Relaxed structures: amorphous Hf74Ga15Nb11 oxide

A learned potential made each cell by melting and quenching, and DFT then relaxed it at 0 K.

A cell of the glass, with its volume free (Ga5Hf25Nb3O65), relaxed in r2SCAN+rVV10:
98
Lattice="10.6474 0 0 0 10.6474 0 0 0 10.6474" pbc="T T T"
O 5.982 8.817 0.111
O 5.454 0.752 0.283
Hf 1.675 5.298 0.263
O 3.263 6.559 0.442
O 3.395 3.94 0.686
O 2.831 9.386 0.724
O 2.201 1.647 0.811
Hf 0.114 1.982 0.783
O 8.498 7.563 0.758
O 5.859 5.642 0.97
O 0.243 6.567 1.006
O 6.841 3.109 1.307
Nb 7.519 9.09 1.375
O 8.629 5.012 1.632
O 0.156 0.022 1.781
O 1.042 3.921 1.803
O 7.694 0.32 2.142
Hf 6.006 1.506 2.069
Hf 2.173 10.59 2.088
O 9.609 2.226 2.425
Hf 3 2.987 2.436
O 3.941 1.069 2.598
Hf 6.705 4.928 2.565
Hf 9.624 6.704 2.585
O 6.28 8.798 2.712
O 8.972 8.776 2.854
O 5.06 3.278 2.959
O 1.45 1.735 3.267
Hf 9.426 0.281 3.359
O 7.67 6.521 3.366
Hf 0.215 3.373 3.579
O 2.894 9.745 3.875
O 2.446 4.101 4.027
O 0.578 7.288 3.966
O 7.624 3.522 4.078
O 9.921 5.103 4.131
O 5.866 1.28 4.214
O 5.49 5.123 4.341
Hf 7.321 8.193 4.428
Ga 4.023 0.521 4.541
O 0.314 10.176 4.622
Nb 5.896 3.217 4.824
O 9.609 1.752 4.853
O 7.983 10.104 4.874
Hf 1.622 8.613 5.076
O 2.809 1.681 5.378
O 0.575 3.214 5.62
Ga 10.413 6.346 5.592
O 8.909 7.605 5.552
Hf 0.861 1.13 5.79
O 6.063 7.667 5.825
Hf 8.812 3.492 5.863
Ga 6.829 0.297 6.013
Hf 2.697 3.756 6.006
Ga 5.564 5.968 6.033
O 5.014 10.395 5.976
O 3.218 7.854 6.193
O 7.148 2.125 6.278
O 4.708 2.952 6.313
O 6.833 4.498 6.426
O 1.446 5.357 6.644
O 3.973 5.322 6.692
O 0.496 7.867 6.66
O 2.107 10.153 6.65
O 9.565 5.121 6.761
Ga 3.891 9.38 7.059
Hf 9.241 8.732 7.224
O 10.376 0.154 7.316
O 7.731 10.257 7.631
O 1.765 2.797 7.672
O 9.407 2.753 7.714
Hf 2.669 6.558 7.825
Hf 6.104 3.149 7.887
Hf 0.255 4.331 8.133
O 8.416 7.428 8.356
O 4.969 9.54 8.577
Hf 1.329 10.087 8.616
O 2.62 8.468 8.744
Hf 9.072 1.038 8.772
O 6.937 1.615 8.884
O 4.554 6.732 8.888
O 2.858 0.638 9.001
O 4.573 3.087 9.125
O 2.78 4.833 9.096
O 0.872 6.222 9.087
O 10.404 8.82 9.057
O 6.607 4.55 9.243
Hf 2.701 2.511 9.525
O 9.411 5.047 9.511
Nb 6.298 10.495 9.535
O 0.184 0.754 9.759
Hf 9.72 7.077 9.816
O 0.853 3.469 10.012
Hf 4.704 5.079 10.073
Hf 4.026 8.246 10.271
O 8.046 10.213 10.258
O 9.023 2.362 10.382
Hf 8.054 4.079 10.601

A cell of the glass, with its volume free (Ga6Hf25Nb4O69), relaxed in r2SCAN+rVV10:
104
Lattice="10.7652 0 0 0 10.7652 0 0 0 10.7652" pbc="T T T"
O 9.446 6.373 0.16
Hf 9.534 8.42 0.401
O 8.956 1.822 0.584
O 0.424 9.569 0.64
Hf 5.85 3.262 0.728
Hf 6.237 6.411 0.733
O 0.903 1.842 0.858
Nb 2.905 1.88 0.927
O 10.508 4.184 0.955
O 2.837 0.054 1.187
Hf 3.113 5.503 1.285
O 7.576 7.724 1.441
O 4.866 7.876 1.407
O 8.426 10.18 1.478
O 6.804 1.55 1.587
O 2.281 3.752 1.812
O 7.425 4.966 1.757
O 4.518 2.079 1.935
O 5.068 4.983 1.956
Hf 9.381 5.617 2.14
Hf 1.02 10.568 2.298
O 9.985 7.598 2.409
Ga 7.237 9.196 2.533
Nb 8.515 1.861 2.585
Nb 0.556 3.175 2.634
O 10.29 1.287 2.838
O 2.879 6.654 2.91
O 9.342 3.521 3.003
O 0.417 5.286 3.041
O 5.561 9.933 3.042
O 1.906 1.571 3.106
Hf 4.074 8.423 3.156
O 2.388 9.465 3.332
Hf 5.584 1.354 3.567
O 6.716 3.063 3.572
Hf 6.437 5.043 3.629
O 7.682 0.706 3.85
O 5.529 7.003 3.858
O 8.269 5.693 4.034
O 8.087 8.867 4.14
O 0.004 9.882 4.117
Ga 9.866 8.215 4.153
O 1.304 3.601 4.448
Hf 1.716 5.783 4.504
O 4.195 2.376 4.573
Hf 2.406 1.972 5.124
O 1.108 7.646 5.075
Ga 1.53 9.469 5.183
O 3.61 5.643 5.332
O 3.864 8.455 5.292
O 5.658 0.427 5.458
Hf 7.471 10.218 5.505
O 2.774 0.035 5.663
O 9.528 7.179 5.719
O 6.331 5.443 5.765
Nb 4.917 6.822 5.775
O 9.517 3.934 5.988
Hf 8.446 5.512 6.142
O 6.193 8.696 6.283
O 8.201 1.152 6.43
O 0.271 1.689 6.435
O 1.078 5.521 6.372
Hf 4.48 9.99 6.544
O 2.349 2.986 6.869
O 0.603 9.542 7.01
O 8.678 9.473 7.018
Hf 0.351 3.728 7.106
Hf 0.206 7.286 7.171
Hf 9.979 0.354 7.4
O 7.248 3.936 7.654
O 7.637 6.73 7.707
O 4.746 7.06 7.684
O 4.854 1.918 7.81
Hf 6.984 1.969 7.821
O 2.063 7.658 7.86
O 6.176 10.495 8.035
O 10.07 5.623 8.059
O 4.371 4.744 8.173
Hf 7.234 8.644 8.21
O 3.479 10.087 8.275
Hf 6.205 5.474 8.432
Hf 3.347 3.126 8.559
O 1.852 4.626 8.802
O 8.576 1.129 8.911
Hf 3.066 6.339 8.967
O 0.333 0.363 9.141
O 10.523 3.234 9.07
Hf 1.506 9.366 9.138
Ga 4.659 0.528 9.176
O 10.671 8.103 9.228
O 6.19 7.606 9.748
O 3.034 1.432 9.767
O 8.257 9.365 9.826
O 6.329 2.008 9.895
Hf 0.051 5.147 9.961
O 2.993 8.321 10.09
Ga 10.415 1.777 10.189
O 6.571 4.783 10.233
O 4.331 6.085 10.506
Ga 4.707 8.694 10.524
Hf 7.555 0.414 10.62
O 5.497 10.354 10.587
O 3.982 3.475 10.689
O 1.702 6.087 10.73

A cell of the glass, with its volume free (Ga4Hf25Nb4O66), relaxed in r2SCAN+rVV10:
99
Lattice="10.7659 0 0 0 10.7659 0 0 0 10.7659" pbc="T T T"
O 2.457 0.124 0.126
Nb 7.856 7.423 0.069
Hf 9.824 2.855 0.187
O 6.697 8.874 0.244
O 6.421 1.036 0.409
O 0.908 3.905 0.449
Hf 4.429 0.504 0.516
Hf 1.984 8.956 0.829
O 3.862 2.399 1.037
O 3.205 4.899 1.146
Hf 0.112 5.748 1.062
Ga 7.481 10.49 1.087
Hf 4.098 6.677 1.165
O 5.8 5.292 1.33
O 0.339 7.77 1.407
O 0.206 1.797 1.542
O 9.413 4.206 1.662
O 4.079 9.767 1.698
Hf 2.1 2.983 1.826
O 8.038 7.225 2.002
O 9.044 10.403 2.035
O 2.644 7.421 2.325
O 1.511 9.763 2.569
O 5.247 7.434 2.697
O 6.699 9.971 2.843
Hf 0.097 0.302 2.892
Ga 5.048 9.2 3.113
O 10.756 5.897 3.151
Hf 6.59 6.001 3.158
O 1.953 1.488 3.31
O 2.466 3.924 3.545
Ga 9.663 4.381 3.508
Hf 1.009 7.685 3.538
Hf 8.281 8.91 3.541
O 10.255 9.151 3.774
O 7.929 4.767 4.039
O 0.059 3.257 4.397
O 7.426 7.357 4.546
O 5.386 5.282 4.666
O 10.565 0.739 4.847
O 4.393 9.435 4.764
O 8.191 2.524 4.915
Nb 1.946 2.635 4.87
O 1.984 6.255 5.028
O 1.604 9.004 5.067
O 5.627 2.618 5.366
Ga 3.649 5.459 5.421
O 10.206 7.448 5.504
O 8.394 9.462 5.504
O 3.209 1.175 5.636
Nb 6.957 3.787 5.629
Nb 2.992 10.055 5.806
Hf 10.486 9.738 5.936
O 3.241 3.702 5.983
Hf 9.747 2.334 6.134
Hf 0.49 5.966 6.446
Hf 8.325 7.591 6.443
O 9.846 4.407 6.519
O 1.017 2.478 6.637
O 7.478 5.636 6.768
O 3.951 6.348 7.121
O 1.358 10.333 7.108
O 9.623 0.648 7.243
Hf 4.538 2.491 7.18
O 5.63 4.187 7.349
O 5.855 0.98 7.434
O 7.948 2.95 7.443
O 6.501 8.056 7.441
O 3.784 9.565 7.425
O 1.537 4.851 7.727
O 9.72 8.901 7.71
O 1.358 7.326 7.793
Hf 5.79 6.134 7.915
O 9.61 6.456 7.855
Hf 5.845 9.895 8.099
O 3.035 1.64 8.293
Hf 8.715 4.675 8.411
Hf 1.467 2.988 8.573
O 7.575 10.524 8.849
Hf 2.723 6.085 8.86
Hf 2.376 10.602 8.856
Hf 9.798 10.573 9.035
O 10.303 3.588 9.072
Hf 7.174 1.807 9.184
Hf 10.645 7.549 9.223
O 0.655 1.172 9.256
O 5.334 2.603 9.393
O 3.085 4.03 9.386
O 7.265 6.251 9.406
O 4.568 10.362 9.541
O 4.713 5.879 9.7
O 0.828 9.338 9.752
O 7.963 3.519 10.026
O 1.22 6.329 10.183
O 9.107 8.67 10.182
O 8.918 1.12 10.346
O 9.486 6.147 10.462
O 3.296 7.83 10.464
Hf 4.677 4.006 10.702

A cell of the glass, with its volume free (Ga5Hf25Nb3O65), relaxed in r2SCAN+rVV10:
98
Lattice="10.7212 0 0 0 10.7212 0 0 0 10.7212" pbc="T T T"
O 4.308 3.818 0.2
Hf 10.041 8.812 0.331
O 8.38 10.018 0.35
O 9.484 2.06 0.404
O 1.304 3.974 0.407
O 0.628 7.184 0.518
Ga 2.406 7.607 0.485
O 3.998 1.071 0.646
O 9.623 5.08 0.887
O 5.181 7.713 1.009
O 3.067 9.285 1.134
Hf 4.869 5.558 1.253
Hf 10.542 3.243 1.49
O 8.564 7.808 1.628
O 0.224 9.896 1.668
O 5.576 10.121 1.852
O 6.851 5.532 2.301
O 2.988 6.881 2.298
Hf 7.519 9.408 2.354
Nb 4.362 1.146 2.487
Hf 8.891 6.051 2.507
O 8.265 0.572 2.643
Hf 4.215 8.571 2.687
O 0.425 1.89 2.975
O 5.955 1.994 2.957
O 3.159 2.388 3.003
O 9.203 3.623 3.2
O 4.477 4.819 3.181
Hf 10.329 0.017 3.278
O 10.655 6.991 3.282
O 6.064 8.431 3.646
O 3.602 10.442 3.597
O 1.209 4.432 3.68
Hf 7.793 2.147 3.851
Ga 6.139 5.069 3.942
Hf 1.723 6.364 3.881
O 8.907 9.245 3.882
Hf 3.294 3.716 4.543
O 8.554 6.37 4.496
O 3.439 8.014 4.58
O 0.771 9.683 4.581
O 9.495 1.354 4.789
Hf 0.057 3.023 4.786
O 7.119 3.824 4.894
Hf 9.913 7.949 5.147
Hf 2.651 9.78 5.338
O 6.101 6.142 5.441
O 2.884 5.486 5.457
O 1.893 2.749 5.649
O 4.643 2.964 5.634
Hf 5.422 8.054 5.577
O 0.917 6.99 5.659
O 7.264 1.293 5.775
O 9.614 4.143 6.126
O 4.611 9.954 6.152
Hf 7.92 5.486 6.258
Ga 6.188 2.694 6.493
O 6.852 8.894 6.625
O 9.571 9.446 6.691
O 2.355 0.341 6.832
Hf 9.018 0.656 6.757
O 0.002 1.828 6.799
O 9.142 7.001 6.816
Hf 2.415 6.582 7.12
O 2.06 8.666 7.089
O 4.317 7.461 7.158
O 7.035 4.011 7.502
Nb 1.934 2.053 7.604
Hf 5.767 10.37 7.782
O 5.695 1.65 7.947
Ga 9.988 3.416 7.851
O 6.996 6.463 8.077
Hf 8.221 8.287 8.06
O 3.757 5.379 8.218
O 1.055 3.618 8.322
O 7.899 10.446 8.343
O 8.843 2.009 8.366
Nb 2.136 9.828 8.612
O 3.381 2.768 8.67
O 1.311 6.071 8.819
O 1.432 0.92 9.011
O 9.376 4.807 8.968
Hf 4.936 6.87 9.016
O 3.978 10.659 8.975
O 5.92 8.736 9.146
Hf 7.427 4.651 9.335
O 3.255 8.346 9.526
O 0.618 9.305 9.513
O 9.235 7.484 9.605
Hf 2.568 4.454 9.68
Hf 4.933 2.129 9.865
Ga 10.484 6.023 9.965
Hf 8.079 1.102 10.055
O 6.133 0.443 10.157
O 6.865 2.899 10.164
O 6.087 5.704 10.326
O 3.442 6.136 10.603
Hf 4.776 9.661 10.677

A cell of the glass, with its volume free (Ga6Hf24Nb4O67), relaxed in r2SCAN+rVV10:
101
Lattice="10.763 0 0 0 10.763 0 0 0 10.763" pbc="T T T"
O 5.044 7.821 0.098
O 7.194 1.492 0.239
Ga 3.894 5.15 0.191
Hf 1.092 7.313 0.248
O 7.382 9.675 0.151
O 0.832 1.723 0.349
O 5.743 5.298 0.316
O 10.163 5.899 0.298
Hf 2.839 1.581 0.453
Hf 3.864 9.214 0.704
O 3.619 3.393 0.835
O 10.436 8.592 1.041
Ga 10.462 4.206 1.122
Hf 0.024 10.559 1.256
O 7.589 6.762 1.423
O 2.165 10.524 1.406
O 7.16 3.935 1.62
O 2.629 7.851 1.583
Hf 6.975 0.215 1.877
O 5.221 10.017 2.03
O 9.007 0.274 2.229
O 3.861 5.659 2.19
Hf 9.482 6.847 2.226
O 1.028 3.618 2.321
Hf 5.963 5.751 2.426
O 0.787 6.481 2.363
O 3.124 1.719 2.631
O 9.413 4.64 2.62
Hf 3.184 3.758 2.854
O 6.566 1.694 3.178
O 5.688 7.553 3.269
O 0.409 10.509 3.327
Hf 7.56 3.424 3.441
Nb 2.493 7.112 3.379
O 9.127 8.26 3.435
O 5.254 3.838 3.47
Hf 2.484 0.033 3.625
O 3.406 8.968 3.622
O 7.17 10.014 3.829
O 7.225 5.33 4.024
Hf 0.176 4.346 4.09
O 2.093 5.151 4.065
Nb 5.398 9.217 4.053
Hf 9.266 10.068 4.114
O 4.519 0.298 4.438
O 1.266 7.975 4.47
O 10.051 6.094 4.745
Hf 5.088 2.132 4.823
O 9.073 3.551 4.836
O 3.289 3.12 4.899
O 3.758 6.682 4.998
O 1.982 0.553 5.447
O 0.673 3.131 5.575
O 9.371 0.733 5.695
O 6.875 2.607 5.676
Ga 3.116 5.004 5.707
Hf 8.386 5.516 5.724
O 5.368 8.867 5.867
O 9.494 8.943 5.928
Hf 0.323 7.464 6.125
O 7.104 6.948 6.17
O 5.012 5.007 6.539
Hf 1.971 2.104 6.61
Hf 8.62 2.409 6.56
O 1.453 5.898 6.552
Hf 5.039 7.081 6.751
O 4.416 1.956 6.889
Ga 10.302 10.43 7.039
O 9.444 6.685 7.179
O 2.768 3.918 7.293
O 8.843 4.3 7.294
O 0.899 9.116 7.264
Hf 8.057 8.17 7.563
O 0.371 1.266 7.734
O 3.288 7.27 7.815
Ga 4.647 3.8 7.929
O 3.607 10.212 7.862
O 8.757 10.025 8.109
Ga 2.436 8.841 8.254
O 6.213 7.732 8.376
O 6.299 0.187 8.52
Hf 2.062 5.467 8.523
Nb 4.503 0.859 8.56
O 8.56 1.967 8.583
O 0.413 4.113 8.911
Hf 9.608 5.592 8.988
O 0.593 6.864 8.983
O 2.862 1.885 9.118
O 5.645 2.827 9.15
O 4.017 5.112 9.095
O 8.601 7.513 9.376
Hf 10.483 2.186 9.471
O 7.648 5.215 9.48
Nb 7.867 0.166 9.649
O 2.241 8.831 10.07
O 9.754 0.34 10.271
Hf 6.785 7.011 10.283
Hf 7.085 3.546 10.448
O 4.28 0.285 10.502
O 2.14 5.635 10.646
O 9.299 3.382 10.672

A cell of the glass, with its volume free (Ga4Hf25Nb4O66), relaxed in r2SCAN+rVV10:
99
Lattice="10.6538 0 0 0 10.6538 0 0 0 10.6538" pbc="T T T"
Nb 3.619 6.816 0.003
Hf 5.295 3.317 0.139
O 10.093 0.005 0.23
Ga 8.71 9.399 0.308
Hf 9.042 1.811 0.408
Hf 1.459 10.012 0.428
Hf 5.187 10.187 0.387
O 7.812 5.665 0.5
O 4.627 5.268 0.569
O 10.547 6.653 0.601
O 5.331 8.019 0.572
O 10.436 3.258 0.849
O 2.379 8.058 0.804
O 7.172 2.653 0.987
O 2.092 4.337 1.403
O 1.391 1.141 1.663
O 8.173 8.364 1.663
O 4.295 2.774 1.848
Hf 6.77 7.02 1.81
O 3.821 10.35 2.017
O 6.188 0.23 2.058
Hf 1.03 7.193 2.166
O 0.574 9.2 2.156
O 8.94 1.084 2.27
Nb 0.623 3.673 2.578
Ga 7.254 1.776 2.729
Hf 3.029 1.406 2.811
O 5.681 5.494 2.806
O 10.62 5.339 2.923
O 2.846 6.522 2.872
Hf 3.828 4.594 2.969
Hf 10.572 0.232 3.195
O 5.913 8.093 3.349
O 2.305 3.244 3.578
O 7.935 6.379 3.625
O 8.001 3.383 3.657
Hf 5.334 10.001 3.683
O 10.46 2.481 3.791
Ga 6.714 4.614 4.064
O 1.635 0.567 4.214
O 5.234 3.41 4.206
O 0.667 7.365 4.154
O 9.279 9.943 4.247
O 6.831 0.976 4.401
Ga 9.633 6.608 4.438
O 3.567 9.132 4.432
O 4.218 0.951 4.501
Hf 2.693 7.401 4.875
O 3.451 5.282 4.97
Hf 6.677 7.426 5.153
Hf 9.23 3.209 5.363
O 6.237 9.417 5.504
O 9.974 5.175 5.609
O 8.7 7.834 5.607
O 6.548 5.528 5.712
Hf 8.078 10.427 5.708
Hf 5.513 2.112 5.759
Hf 2.786 10.613 5.785
O 9.397 1.314 5.973
O 1.549 8.918 5.999
O 4.508 7.263 6.072
O 7.461 3.301 6.334
O 4.912 3.775 6.843
O 2.103 6.52 6.76
Nb 3.779 5.26 6.87
O 6.735 0.908 6.957
O 4.003 1.393 6.975
O 10.484 3.204 7.08
O 1.558 0.671 7.293
Hf 0.482 5.153 7.339
O 6.921 7.724 7.31
O 3.54 9.521 7.365
O 9.072 9.987 7.524
Hf 6.762 4.731 7.632
O 2.294 4.253 7.668
Hf 8.874 7.994 7.651
Hf 10.375 1.303 7.787
Hf 5.094 8.347 7.832
O 0.017 7.115 7.911
Hf 1.811 8.343 7.879
O 5.1 5.926 8.203
O 8.407 5.762 8.253
Hf 3.032 1.359 8.754
Hf 6.835 1.101 8.887
O 8.807 1.809 9.036
O 3.557 7.798 9.039
O 5.805 9.816 8.994
O 6.476 3.3 9.052
O 10.561 4.773 9.291
O 0.924 9.339 9.294
O 1.109 1.987 9.355
O 8.73 7.981 9.705
O 3.434 3.102 9.782
O 2.314 5.78 9.892
O 5.175 1.374 10.054
Nb 9.23 6.101 10.087
Hf 1.56 3.865 10.16
O 3.199 10.564 10.153
O 7.513 0.098 10.548
